Relaxed structures from a DFT study of an adlayer of CH3 on Al-terminated Al3Ti(110)

They can include metastable forms and reference structures, such as a clean host or a free molecule. Learned potentials proposed many of the starting structures, and made any amorphous part.

A slab (Al66CH3Ti18), relaxed in rev-vdW-DF2 with the first 48 atoms held:
88
Lattice="10.842 0 0 -2.7105 12.9145 0 0 0 25" pbc="T T F"
Al 1.355 2.152 6
Al 4.066 2.152 6
Al 6.776 2.152 6
Al 9.487 2.152 6
Al -1.355 6.457 6
Al 1.355 6.457 6
Al 4.066 6.457 6
Al 6.776 6.457 6
Al -1.355 10.762 6
Al 1.355 10.762 6
Al 4.066 10.762 6
Al 6.776 10.762 6
Al 0 0 7.355
Ti 2.711 0 7.355
Al 5.421 0 7.355
Ti 8.132 0 7.355
Ti 0 4.305 7.355
Al 2.71 4.305 7.355
Ti 5.421 4.305 7.355
Al 8.132 4.305 7.355
Al 0 8.61 7.355
Ti 2.711 8.61 7.355
Al 5.421 8.61 7.355
Ti 8.131 8.61 7.355
Al 1.355 2.152 8.71
Al 4.066 2.152 8.71
Al 6.776 2.152 8.71
Al 9.487 2.152 8.71
Al -1.355 6.457 8.71
Al 1.355 6.457 8.71
Al 4.066 6.457 8.71
Al 6.776 6.457 8.71
Al -1.355 10.762 8.71
Al 1.355 10.762 8.71
Al 4.066 10.762 8.71
Al 6.776 10.762 8.71
Ti 0 0 10.066
Al 2.711 0 10.066
Ti 5.421 0 10.066
Al 8.132 0 10.066
Al 0 4.305 10.066
Ti 2.71 4.305 10.066
Al 5.421 4.305 10.066
Ti 8.132 4.305 10.066
Ti 0 8.61 10.066
Al 2.711 8.61 10.066
Ti 5.421 8.61 10.066
Al 8.131 8.61 10.066
Al 4.07 2.15 11.406
Al 1.363 2.156 11.409
Al 6.781 2.15 11.409
Al 9.49 2.153 11.409
Al 1.352 6.457 11.409
Al 4.061 6.459 11.408
Al 6.771 6.46 11.406
Al 9.479 6.454 11.409
Al -1.355 10.762 11.405
Al 1.351 10.762 11.367
Al 6.78 10.762 11.367
Al 4.065 10.762 11.488
Ti 2.716 0 12.771
Ti 8.154 0.004 12.762
Ti 0 4.305 12.786
Ti 5.421 4.305 12.788
Ti 2.688 8.607 12.762
Ti 8.127 8.611 12.771
Al 0.014 0.021 12.953
Al 2.711 4.309 12.968
Al 8.131 4.301 12.969
Al -0.014 8.59 12.953
Al 5.401 8.656 12.982
Al 2.731 12.87 12.977
Al 1.327 10.741 13.994
Al 6.806 10.786 13.994
Al 6.786 2.131 14.063
Al 9.489 2.148 14.064
Al 1.362 2.154 14.066
Al 4.072 2.151 14.057
Al 1.354 6.463 14.064
Al 4.057 6.477 14.062
Al 6.771 6.459 14.057
Al 9.481 6.457 14.066
Al -1.355 10.763 14.051
Al 4.071 10.768 14.365
C 4.015 10.762 16.372
H 3.577 9.822 16.743
H 3.387 11.596 16.727
H 5.013 10.883 16.82

A slab (Al66CH3Ti18), relaxed in rev-vdW-DF2 with the first 48 atoms held:
88
Lattice="10.842 0 0 -2.7105 12.9145 0 0 0 25" pbc="T T F"
Al 1.355 2.152 6
Al 4.066 2.152 6
Al 6.776 2.152 6
Al 9.487 2.152 6
Al -1.355 6.457 6
Al 1.355 6.457 6
Al 4.066 6.457 6
Al 6.776 6.457 6
Al -1.355 10.762 6
Al 1.355 10.762 6
Al 4.066 10.762 6
Al 6.776 10.762 6
Al 0 0 7.355
Ti 2.711 0 7.355
Al 5.421 0 7.355
Ti 8.132 0 7.355
Ti 0 4.305 7.355
Al 2.71 4.305 7.355
Ti 5.421 4.305 7.355
Al 8.132 4.305 7.355
Al 0 8.61 7.355
Ti 2.711 8.61 7.355
Al 5.421 8.61 7.355
Ti 8.131 8.61 7.355
Al 1.355 2.152 8.71
Al 4.066 2.152 8.71
Al 6.776 2.152 8.71
Al 9.487 2.152 8.71
Al -1.355 6.457 8.71
Al 1.355 6.457 8.71
Al 4.066 6.457 8.71
Al 6.776 6.457 8.71
Al -1.355 10.762 8.71
Al 1.355 10.762 8.71
Al 4.066 10.762 8.71
Al 6.776 10.762 8.71
Ti 0 0 10.066
Al 2.711 0 10.066
Ti 5.421 0 10.066
Al 8.132 0 10.066
Al 0 4.305 10.066
Ti 2.71 4.305 10.066
Al 5.421 4.305 10.066
Ti 8.132 4.305 10.066
Ti 0 8.61 10.066
Al 2.711 8.61 10.066
Ti 5.421 8.61 10.066
Al 8.131 8.61 10.066
Al 9.492 2.149 11.407
Al 1.36 2.151 11.408
Al 4.069 2.153 11.409
Al 6.784 2.156 11.409
Al 1.351 6.46 11.406
Al 4.058 6.453 11.409
Al 6.773 6.457 11.409
Al 9.482 6.459 11.409
Al 1.359 10.762 11.367
Al 4.065 10.762 11.405
Al 6.772 10.762 11.368
Al -1.355 10.762 11.489
Ti 2.733 0.003 12.763
Ti 8.136 0 12.771
Ti 0 4.305 12.787
Ti 5.421 4.304 12.786
Ti 2.705 8.61 12.771
Ti 8.109 8.605 12.761
Al 5.435 0.021 12.953
Al 2.71 4.3 12.968
Al 8.132 4.309 12.968
Al 5.407 8.589 12.954
Al -0.02 8.654 12.976
Al -2.69 12.867 12.983
Al 6.747 10.741 13.994
Al 1.382 10.786 13.994
Al 1.364 2.132 14.062
Al 4.067 2.147 14.064
Al 6.782 2.153 14.066
Al 9.492 2.151 14.057
Al 1.35 6.459 14.057
Al 4.059 6.457 14.066
Al 6.774 6.462 14.063
Al 9.477 6.478 14.063
Al 4.065 10.762 14.051
Al -1.359 10.748 14.366
C -1.324 10.753 16.374
H -0.433 10.225 16.75
H -1.279 11.791 16.741
H 8.63 10.266 16.805

A slab (Al66CH3Ti18), relaxed in rev-vdW-DF2 with the first 48 atoms held:
88
Lattice="10.842 0 0 -2.7105 12.9145 0 0 0 25" pbc="T T F"
Al 1.355 2.152 6
Al 4.066 2.152 6
Al 6.776 2.152 6
Al 9.487 2.152 6
Al -1.355 6.457 6
Al 1.355 6.457 6
Al 4.066 6.457 6
Al 6.776 6.457 6
Al -1.355 10.762 6
Al 1.355 10.762 6
Al 4.066 10.762 6
Al 6.776 10.762 6
Al 0 0 7.355
Ti 2.711 0 7.355
Al 5.421 0 7.355
Ti 8.132 0 7.355
Ti 0 4.305 7.355
Al 2.71 4.305 7.355
Ti 5.421 4.305 7.355
Al 8.132 4.305 7.355
Al 0 8.61 7.355
Ti 2.711 8.61 7.355
Al 5.421 8.61 7.355
Ti 8.131 8.61 7.355
Al 1.355 2.152 8.71
Al 4.066 2.152 8.71
Al 6.776 2.152 8.71
Al 9.487 2.152 8.71
Al -1.355 6.457 8.71
Al 1.355 6.457 8.71
Al 4.066 6.457 8.71
Al 6.776 6.457 8.71
Al -1.355 10.762 8.71
Al 1.355 10.762 8.71
Al 4.066 10.762 8.71
Al 6.776 10.762 8.71
Ti 0 0 10.066
Al 2.711 0 10.066
Ti 5.421 0 10.066
Al 8.132 0 10.066
Al 0 4.305 10.066
Ti 2.71 4.305 10.066
Al 5.421 4.305 10.066
Ti 8.132 4.305 10.066
Ti 0 8.61 10.066
Al 2.711 8.61 10.066
Ti 5.421 8.61 10.066
Al 8.131 8.61 10.066
Al 1.35 2.148 11.406
Al 4.058 2.156 11.409
Al 6.773 2.154 11.408
Al 9.482 2.151 11.409
Al -1.352 6.455 11.408
Al 1.363 6.454 11.409
Al 4.071 6.461 11.406
Al 6.781 6.459 11.409
Al -1.352 10.762 11.367
Al 1.355 10.762 11.404
Al 4.062 10.763 11.368
Al 6.776 10.762 11.49
Ti 2.705 -0.001 12.772
Ti 8.11 0.004 12.761
Ti 0.001 4.297 12.786
Ti 5.421 4.312 12.786
Ti 2.717 8.61 12.772
Ti 8.154 8.605 12.761
Al 5.407 0.019 12.953
Al 2.711 4.304 12.965
Al 8.132 4.305 12.97
Al 0.015 8.588 12.953
Al 5.442 8.654 12.978
Al 8.111 12.868 12.981
Al -1.326 10.738 13.994
Al 4.039 10.783 13.995
Al 1.351 2.147 14.055
Al 6.774 2.15 14.062
Al 9.477 2.131 14.062
Al 4.061 2.154 14.067
Al -1.352 6.459 14.062
Al 1.361 6.455 14.067
Al 4.071 6.462 14.055
Al 6.788 6.48 14.063
Al 1.356 10.761 14.051
Al 6.781 10.759 14.364
C 6.735 10.76 16.371
H 6.136 9.904 16.726
H 6.271 11.684 16.748
H 7.739 10.669 16.814

A slab (Al66C6H18Ti18), relaxed in rev-vdW-DF2 with the first 48 atoms held:
108
Lattice="10.842 0 0 -2.7105 12.9145 0 0 0 25" pbc="T T F"
Al 1.355 2.152 6
Al 4.066 2.152 6
Al 6.776 2.152 6
Al 9.487 2.152 6
Al -1.355 6.457 6
Al 1.355 6.457 6
Al 4.066 6.457 6
Al 6.776 6.457 6
Al -1.355 10.762 6
Al 1.355 10.762 6
Al 4.066 10.762 6
Al 6.776 10.762 6
Al 0 0 7.355
Ti 2.711 0 7.355
Al 5.421 0 7.355
Ti 8.132 0 7.355
Ti 0 4.305 7.355
Al 2.71 4.305 7.355
Ti 5.421 4.305 7.355
Al 8.132 4.305 7.355
Al 0 8.61 7.355
Ti 2.711 8.61 7.355
Al 5.421 8.61 7.355
Ti 8.131 8.61 7.355
Al 1.355 2.152 8.71
Al 4.066 2.152 8.71
Al 6.776 2.152 8.71
Al 9.487 2.152 8.71
Al -1.355 6.457 8.71
Al 1.355 6.457 8.71
Al 4.066 6.457 8.71
Al 6.776 6.457 8.71
Al -1.355 10.762 8.71
Al 1.355 10.762 8.71
Al 4.066 10.762 8.71
Al 6.776 10.762 8.71
Ti 0 0 10.066
Al 2.711 0 10.066
Ti 5.421 0 10.066
Al 8.132 0 10.066
Al 0 4.305 10.066
Ti 2.71 4.305 10.066
Al 5.421 4.305 10.066
Ti 8.132 4.305 10.066
Ti 0 8.61 10.066
Al 2.711 8.61 10.066
Ti 5.421 8.61 10.066
Al 8.131 8.61 10.066
Al 1.375 2.153 11.325
Al 6.796 2.153 11.325
Al 1.355 6.457 11.325
Al 6.776 6.457 11.324
Al 1.336 10.762 11.325
Al 6.756 10.761 11.325
Al 4.092 2.143 11.489
Al 9.511 2.144 11.488
Al -1.355 6.457 11.491
Al 4.065 6.457 11.491
Al -1.381 10.771 11.489
Al 4.041 10.77 11.488
Ti 2.71 0 12.743
Ti 8.131 0 12.744
Ti 0.054 4.304 12.741
Ti 5.475 4.302 12.741
Ti 2.656 8.611 12.741
Ti 8.077 8.612 12.74
Al 0 0.001 12.979
Al 2.778 4.31 12.987
Al 8.2 4.314 12.988
Al -0.067 8.603 12.985
Al 5.353 8.601 12.987
Al 2.711 12.913 12.978
Al 1.381 2.149 13.918
Al 6.802 2.15 13.919
Al 1.355 6.456 13.918
Al 6.776 6.456 13.917
Al 1.328 10.766 13.918
Al 6.75 10.766 13.919
Al 4.091 2.192 14.346
Al 9.518 2.208 14.345
Al -1.382 10.715 14.346
Al 4.033 10.709 14.345
Al 4.069 6.448 14.365
Al -1.359 6.471 14.366
C 4.135 2.085 16.349
C 9.488 2.087 16.349
C 4.071 10.83 16.349
C -1.32 6.469 16.371
C 4.024 6.456 16.37
C -1.42 10.816 16.35
H 9.423 1.031 16.657
H 4.845 1.302 16.666
H 9.65 5.439 16.741
H 3.268 5.74 16.733
H -0.473 7.071 16.74
H 3.749 7.457 16.738
H -1.962 11.725 16.662
H 4.253 11.871 16.659
H 3.152 1.838 16.778
H -0.455 2.53 16.803
H 8.608 2.612 16.757
H 4.471 3.045 16.773
H 4.992 6.176 16.811
H 8.599 6.884 16.804
H -1.938 9.941 16.772
H 4.886 10.208 16.754
H 3.128 10.489 16.804
H -0.409 10.864 16.785

A slab (Al66C6H18Ti18), relaxed in rev-vdW-DF2 with the first 48 atoms held:
108
Lattice="10.842 0 0 -2.7105 12.9145 0 0 0 25" pbc="T T F"
Al 1.355 2.152 6
Al 4.066 2.152 6
Al 6.776 2.152 6
Al 9.487 2.152 6
Al -1.355 6.457 6
Al 1.355 6.457 6
Al 4.066 6.457 6
Al 6.776 6.457 6
Al -1.355 10.762 6
Al 1.355 10.762 6
Al 4.066 10.762 6
Al 6.776 10.762 6
Al 0 0 7.355
Ti 2.711 0 7.355
Al 5.421 0 7.355
Ti 8.132 0 7.355
Ti 0 4.305 7.355
Al 2.71 4.305 7.355
Ti 5.421 4.305 7.355
Al 8.132 4.305 7.355
Al 0 8.61 7.355
Ti 2.711 8.61 7.355
Al 5.421 8.61 7.355
Ti 8.131 8.61 7.355
Al 1.355 2.152 8.71
Al 4.066 2.152 8.71
Al 6.776 2.152 8.71
Al 9.487 2.152 8.71
Al -1.355 6.457 8.71
Al 1.355 6.457 8.71
Al 4.066 6.457 8.71
Al 6.776 6.457 8.71
Al -1.355 10.762 8.71
Al 1.355 10.762 8.71
Al 4.066 10.762 8.71
Al 6.776 10.762 8.71
Ti 0 0 10.066
Al 2.711 0 10.066
Ti 5.421 0 10.066
Al 8.132 0 10.066
Al 0 4.305 10.066
Ti 2.71 4.305 10.066
Al 5.421 4.305 10.066
Ti 8.132 4.305 10.066
Ti 0 8.61 10.066
Al 2.711 8.61 10.066
Ti 5.421 8.61 10.066
Al 8.131 8.61 10.066
Al 1.37 2.154 11.35
Al 9.515 2.151 11.349
Al 1.344 6.457 11.323
Al 6.767 6.455 11.324
Al 1.346 10.764 11.317
Al 6.766 10.759 11.33
Al 4.081 2.152 11.457
Al 6.811 2.167 11.457
Al 9.476 6.45 11.492
Al 4.05 6.455 11.486
Al -1.363 10.754 11.479
Al 4.046 10.779 11.501
Ti 2.722 0.004 12.74
Ti 8.177 0.005 12.74
Ti 0.027 4.292 12.743
Ti 5.447 4.306 12.741
Ti 2.656 8.61 12.741
Ti 8.076 8.6 12.74
Al 5.455 0.092 13.022
Al 2.751 4.297 12.963
Al 8.158 4.294 12.963
Al -0.067 8.611 12.981
Al 5.351 8.602 12.989
Al -2.674 12.84 12.966
Al 6.764 6.436 13.916
Al 1.342 6.452 13.915
Al 1.352 10.783 13.901
Al 6.756 10.75 13.927
Al 1.349 2.12 13.962
Al 9.546 2.14 13.964
Al 4.053 2.23 14.312
Al 6.849 2.163 14.308
Al 9.473 6.487 14.349
Al -1.373 10.727 14.346
Al 4.055 6.46 14.356
Al 4.049 10.758 14.357
C 3.766 2.212 16.306
C 7.114 2.345 16.299
C 4.023 6.429 16.362
C 9.434 6.437 16.355
C -1.292 10.753 16.351
C 4.054 10.827 16.363
H 8.177 2.306 16.585
H 2.716 2.414 16.572
H 4.022 1.217 16.706
H 6.7 3.3 16.657
H 9.059 5.454 16.687
H 3.426 5.568 16.708
H -0.629 9.946 16.706
H -0.887 11.712 16.709
H 4.523 11.758 16.715
H 6.601 1.523 16.823
H 4.391 2.964 16.809
H 5.031 6.332 16.795
H -0.405 6.577 16.788
H 8.771 7.218 16.758
H 3.562 7.349 16.755
H 4.636 9.978 16.759
H 8.56 10.599 16.808
H 3.04 10.766 16.787

A slab (Al66C6H18Ti18), relaxed in rev-vdW-DF2 with the first 48 atoms held:
108
Lattice="10.842 0 0 -2.7105 12.9145 0 0 0 25" pbc="T T F"
Al 1.355 2.152 6
Al 4.066 2.152 6
Al 6.776 2.152 6
Al 9.487 2.152 6
Al -1.355 6.457 6
Al 1.355 6.457 6
Al 4.066 6.457 6
Al 6.776 6.457 6
Al -1.355 10.762 6
Al 1.355 10.762 6
Al 4.066 10.762 6
Al 6.776 10.762 6
Al 0 0 7.355
Ti 2.711 0 7.355
Al 5.421 0 7.355
Ti 8.132 0 7.355
Ti 0 4.305 7.355
Al 2.71 4.305 7.355
Ti 5.421 4.305 7.355
Al 8.132 4.305 7.355
Al 0 8.61 7.355
Ti 2.711 8.61 7.355
Al 5.421 8.61 7.355
Ti 8.131 8.61 7.355
Al 1.355 2.152 8.71
Al 4.066 2.152 8.71
Al 6.776 2.152 8.71
Al 9.487 2.152 8.71
Al -1.355 6.457 8.71
Al 1.355 6.457 8.71
Al 4.066 6.457 8.71
Al 6.776 6.457 8.71
Al -1.355 10.762 8.71
Al 1.355 10.762 8.71
Al 4.066 10.762 8.71
Al 6.776 10.762 8.71
Ti 0 0 10.066
Al 2.711 0 10.066
Ti 5.421 0 10.066
Al 8.132 0 10.066
Al 0 4.305 10.066
Ti 2.71 4.305 10.066
Al 5.421 4.305 10.066
Ti 8.132 4.305 10.066
Ti 0 8.61 10.066
Al 2.711 8.61 10.066
Ti 5.421 8.61 10.066
Al 8.131 8.61 10.066
Al 6.804 2.153 11.348
Al 1.346 6.456 11.317
Al 6.766 6.46 11.331
Al 1.347 10.763 11.322
Al 6.765 10.763 11.324
Al 9.501 2.151 11.35
Al 4.1 2.137 11.457
Al 1.371 2.151 11.458
Al 4.046 6.439 11.499
Al 9.479 6.467 11.482
Al -1.369 10.765 11.485
Al 4.053 10.77 11.491
Ti 8.158 0.014 12.743
Ti 0.012 4.302 12.739
Ti 5.466 4.299 12.741
Ti 2.657 8.604 12.742
Ti 8.075 8.624 12.739
Ti 0.027 12.912 12.74
Al 0.039 0.009 12.964
Al 5.448 0.011 12.962
Al 2.744 4.211 13.016
Al 8.168 4.382 12.97
Al -0.065 8.613 12.981
Al 5.351 8.608 12.991
Al 1.35 6.433 13.9
Al 6.759 6.47 13.932
Al 1.345 10.777 13.912
Al 6.761 10.771 13.916
Al 6.835 2.168 13.963
Al 9.481 2.185 13.962
Al 1.341 2.079 14.312
Al 4.139 2.141 14.308
Al 9.468 6.503 14.348
Al 4.056 6.436 14.354
Al 4.05 10.721 14.352
Al -1.366 10.769 14.355
C 4.417 1.949 16.296
C 1.075 2.112 16.309
C 3.997 6.382 16.36
C -1.286 6.465 16.352
C -1.389 10.786 16.361
C 4.034 10.789 16.357
H 5.485 1.915 16.566
H 0.016 1.98 16.586
H 3.945 1.027 16.668
H 1.401 3.087 16.707
H -1.072 5.443 16.702
H 3.018 6.036 16.727
H -0.477 7.124 16.71
H -1.737 9.815 16.746
H -2.083 11.566 16.719
H 3.878 11.829 16.686
H 1.655 1.319 16.804
H 3.971 2.808 16.821
H 4.771 5.713 16.766
H 8.617 6.804 16.815
H 4.166 7.396 16.759
H 3.232 10.164 16.779
H 4.993 10.444 16.776
H -0.398 10.997 16.791

A slab (Al66C6H18Ti18), relaxed in rev-vdW-DF2 with the first 48 atoms held:
108
Lattice="10.842 0 0 -2.7105 12.9145 0 0 0 25" pbc="T T F"
Al 1.355 2.152 6
Al 4.066 2.152 6
Al 6.776 2.152 6
Al 9.487 2.152 6
Al -1.355 6.457 6
Al 1.355 6.457 6
Al 4.066 6.457 6
Al 6.776 6.457 6
Al -1.355 10.762 6
Al 1.355 10.762 6
Al 4.066 10.762 6
Al 6.776 10.762 6
Al 0 0 7.355
Ti 2.711 0 7.355
Al 5.421 0 7.355
Ti 8.132 0 7.355
Ti 0 4.305 7.355
Al 2.71 4.305 7.355
Ti 5.421 4.305 7.355
Al 8.132 4.305 7.355
Al 0 8.61 7.355
Ti 2.711 8.61 7.355
Al 5.421 8.61 7.355
Ti 8.131 8.61 7.355
Al 1.355 2.152 8.71
Al 4.066 2.152 8.71
Al 6.776 2.152 8.71
Al 9.487 2.152 8.71
Al -1.355 6.457 8.71
Al 1.355 6.457 8.71
Al 4.066 6.457 8.71
Al 6.776 6.457 8.71
Al -1.355 10.762 8.71
Al 1.355 10.762 8.71
Al 4.066 10.762 8.71
Al 6.776 10.762 8.71
Ti 0 0 10.066
Al 2.711 0 10.066
Ti 5.421 0 10.066
Al 8.132 0 10.066
Al 0 4.305 10.066
Ti 2.71 4.305 10.066
Al 5.421 4.305 10.066
Ti 8.132 4.305 10.066
Ti 0 8.61 10.066
Al 2.711 8.61 10.066
Ti 5.421 8.61 10.066
Al 8.131 8.61 10.066
Al 1.343 2.151 11.325
Al 6.769 2.151 11.327
Al -1.345 6.461 11.32
Al 4.073 6.454 11.332
Al 4.073 10.763 11.348
Al 6.77 10.761 11.355
Al 4.054 2.158 11.483
Al 9.475 2.154 11.488
Al 6.793 6.442 11.481
Al 1.361 6.462 11.495
Al -1.365 10.772 11.451
Al 1.364 10.77 11.462
Ti 2.682 0.004 12.739
Ti -0.003 4.309 12.745
Ti 5.42 4.289 12.743
Ti 2.754 8.61 12.739
Ti 8.142 8.617 12.742
Ti 5.394 12.902 12.743
Al 2.706 4.3 12.979
Al 8.131 4.303 12.982
Al 5.457 8.539 12.97
Al 0.032 8.711 13.022
Al 2.671 12.896 12.964
Al 8.104 12.896 12.958
Al 1.339 2.141 13.918
Al 6.761 2.145 13.923
Al 4.073 6.44 13.934
Al -1.338 6.479 13.904
Al 4.097 10.74 13.958
Al 6.741 10.737 13.975
Al 4.047 2.09 14.338
Al 9.466 2.13 14.334
Al 6.783 6.449 14.331
Al 1.371 6.527 14.338
Al -1.399 10.805 14.293
Al 1.401 10.802 14.333
C 4.059 2.178 16.344
C 9.536 2.188 16.34
C 1.327 6.445 16.344
C 6.877 6.397 16.337
C -1.699 10.931 16.284
C 1.644 10.867 16.33
H 8.08 11.076 16.539
H 2.708 10.887 16.614
H 10.149 1.349 16.711
H 4.882 1.566 16.748
H 9.993 3.128 16.686
H 4.215 3.218 16.673
H 1.519 5.41 16.674
H 7.658 5.689 16.659
H 0.344 6.747 16.742
H 7.134 7.393 16.731
H -1.132 11.768 16.717
H 3.118 1.81 16.783
H 8.536 2.099 16.792
H 5.926 6.075 16.788
H 2.092 7.1 16.788
H -1.369 9.997 16.768
H 1.196 9.972 16.79
H 1.162 11.759 16.759

A slab (Al66C8H24Ti18), relaxed in rev-vdW-DF2 with the first 48 atoms held:
116
Lattice="10.842 0 0 -2.7105 12.9145 0 0 0 25" pbc="T T F"
Al 1.355 2.152 6
Al 4.066 2.152 6
Al 6.776 2.152 6
Al 9.487 2.152 6
Al -1.355 6.457 6
Al 1.355 6.457 6
Al 4.066 6.457 6
Al 6.776 6.457 6
Al -1.355 10.762 6
Al 1.355 10.762 6
Al 4.066 10.762 6
Al 6.776 10.762 6
Al 0 0 7.355
Ti 2.711 0 7.355
Al 5.421 0 7.355
Ti 8.132 0 7.355
Ti 0 4.305 7.355
Al 2.71 4.305 7.355
Ti 5.421 4.305 7.355
Al 8.132 4.305 7.355
Al 0 8.61 7.355
Ti 2.711 8.61 7.355
Al 5.421 8.61 7.355
Ti 8.131 8.61 7.355
Al 1.355 2.152 8.71
Al 4.066 2.152 8.71
Al 6.776 2.152 8.71
Al 9.487 2.152 8.71
Al -1.355 6.457 8.71
Al 1.355 6.457 8.71
Al 4.066 6.457 8.71
Al 6.776 6.457 8.71
Al -1.355 10.762 8.71
Al 1.355 10.762 8.71
Al 4.066 10.762 8.71
Al 6.776 10.762 8.71
Ti 0 0 10.066
Al 2.711 0 10.066
Ti 5.421 0 10.066
Al 8.132 0 10.066
Al 0 4.305 10.066
Ti 2.71 4.305 10.066
Al 5.421 4.305 10.066
Ti 8.132 4.305 10.066
Ti 0 8.61 10.066
Al 2.711 8.61 10.066
Ti 5.421 8.61 10.066
Al 8.131 8.61 10.066
Al 9.496 2.153 11.283
Al 1.345 6.458 11.283
Al 1.358 10.762 11.32
Al 6.774 10.762 11.321
Al 4.083 2.126 11.431
Al 6.756 6.482 11.431
Al 1.357 2.144 11.453
Al 6.812 2.177 11.463
Al 4.028 6.432 11.464
Al 9.484 6.467 11.45
Al -1.355 10.762 11.47
Al 4.066 10.763 11.492
Ti 8.176 0.004 12.736
Ti -0.001 4.307 12.7
Ti 2.665 8.607 12.738
Ti 8.106 8.626 12.733
Ti 0.023 12.894 12.737
Ti 5.42 4.304 12.762
Al 5.472 0.052 12.96
Al 2.715 4.201 12.961
Al 8.126 4.41 12.964
Al -0.048 8.629 12.968
Al 5.367 8.556 12.968
Al -2.662 12.892 12.987
Al 9.488 2.167 13.842
Al 1.354 6.442 13.843
Al 6.763 10.742 13.91
Al 1.366 10.777 13.91
Al 4.078 2.124 14.232
Al 6.763 6.484 14.235
Al 1.303 2.158 14.272
Al 6.834 2.254 14.29
Al 4.006 6.359 14.29
Al -1.304 6.462 14.271
Al -1.359 10.748 14.344
Al 4.063 10.774 14.352
C 4.146 1.491 16.153
C 7.238 2.566 16.242
C 3.595 6.031 16.238
C 6.7 7.084 16.166
H 5.063 0.908 16.328
C 0.982 2.366 16.252
H 2.664 5.448 16.341
C -0.963 6.305 16.252
H 3.286 0.839 16.361
H 8.178 3.132 16.355
H 5.771 7.639 16.361
H 7.546 7.754 16.376
C -1.307 10.713 16.352
C 4.077 10.814 16.359
H 0.057 2.928 16.453
H 0.011 5.839 16.468
H 0.899 1.381 16.738
H 1.813 2.913 16.724
H 6.435 3.149 16.719
H 4.404 5.458 16.718
H 9.102 5.682 16.723
H -0.982 7.298 16.729
H 4.419 9.839 16.744
H -0.49 10.059 16.699
H 4.762 11.589 16.735
H -1.119 11.724 16.746
H 7.349 1.614 16.785
H 3.463 6.978 16.785
H 8.595 10.34 16.785
H 3.075 11.007 16.773
H 4.129 2.333 16.861
H 6.745 6.23 16.86

A slab (Al66C8H24Ti18), relaxed in rev-vdW-DF2 with the first 48 atoms held:
116
Lattice="10.842 0 0 -2.7105 12.9145 0 0 0 25" pbc="T T F"
Al 1.355 2.152 6
Al 4.066 2.152 6
Al 6.776 2.152 6
Al 9.487 2.152 6
Al -1.355 6.457 6
Al 1.355 6.457 6
Al 4.066 6.457 6
Al 6.776 6.457 6
Al -1.355 10.762 6
Al 1.355 10.762 6
Al 4.066 10.762 6
Al 6.776 10.762 6
Al 0 0 7.355
Ti 2.711 0 7.355
Al 5.421 0 7.355
Ti 8.132 0 7.355
Ti 0 4.305 7.355
Al 2.71 4.305 7.355
Ti 5.421 4.305 7.355
Al 8.132 4.305 7.355
Al 0 8.61 7.355
Ti 2.711 8.61 7.355
Al 5.421 8.61 7.355
Ti 8.131 8.61 7.355
Al 1.355 2.152 8.71
Al 4.066 2.152 8.71
Al 6.776 2.152 8.71
Al 9.487 2.152 8.71
Al -1.355 6.457 8.71
Al 1.355 6.457 8.71
Al 4.066 6.457 8.71
Al 6.776 6.457 8.71
Al -1.355 10.762 8.71
Al 1.355 10.762 8.71
Al 4.066 10.762 8.71
Al 6.776 10.762 8.71
Ti 0 0 10.066
Al 2.711 0 10.066
Ti 5.421 0 10.066
Al 8.132 0 10.066
Al 0 4.305 10.066
Ti 2.71 4.305 10.066
Al 5.421 4.305 10.066
Ti 8.132 4.305 10.066
Ti 0 8.61 10.066
Al 2.711 8.61 10.066
Ti 5.421 8.61 10.066
Al 8.131 8.61 10.066
Al 1.369 2.154 11.316
Al 6.788 2.151 11.327
Al 6.788 6.453 11.285
Al 1.348 10.765 11.285
Al 1.369 6.474 11.435
Al 6.764 10.743 11.44
Al 4.041 10.782 11.449
Al 9.511 2.131 11.483
Al 4.074 2.158 11.477
Al 9.488 6.441 11.453
Al 4.094 6.475 11.472
Al -1.352 10.752 11.463
Ti 2.716 0.004 12.721
Ti 8.12 -0.001 12.75
Ti 0.045 4.303 12.745
Ti 5.48 4.294 12.725
Ti 2.698 8.632 12.729
Ti 8.12 8.585 12.731
Al 5.41 0.029 12.926
Al 8.19 4.268 12.924
Al 2.763 4.371 13.022
Al -0.031 8.535 12.957
Al 5.391 8.669 12.96
Al 8.121 12.844 13.012
Al 6.791 6.469 13.847
Al 1.341 10.747 13.848
Al 6.796 2.142 13.928
Al 1.376 2.15 13.896
Al 1.367 6.492 14.231
Al 6.764 10.728 14.244
Al 4.086 2.178 14.332
Al 9.512 2.167 14.34
Al 9.46 6.338 14.3
Al 4.152 6.428 14.299
Al -1.305 10.741 14.274
Al 4.009 10.817 14.272
C 1.293 7.138 16.148
C 6.692 10.13 16.174
C 3.564 11.141 16.215
C 4.102 2.086 16.338
C 9.493 2.119 16.347
C 9.003 6.126 16.253
C 4.474 6.411 16.287
H 0.359 7.688 16.331
H 2.131 7.822 16.345
C -0.97 10.905 16.256
H 2.624 11.708 16.315
H 8.07 5.549 16.372
H 7.538 9.463 16.392
H 5.765 9.571 16.367
H 5.466 6 16.531
H 0.012 11.355 16.472
H 9.325 1.085 16.691
H 4.923 1.437 16.686
H 3.161 1.686 16.746
H 8.675 2.745 16.74
H 8.861 7.101 16.745
H 4.413 7.426 16.711
H -1.009 9.921 16.748
H -1.736 11.551 16.712
H 4.36 11.729 16.699
H -0.406 2.484 16.782
H 4.266 3.092 16.754
H -1.041 5.579 16.777
H 3.722 5.784 16.788
H 3.446 10.193 16.765
H 1.348 6.301 16.861
H 6.731 10.984 16.869
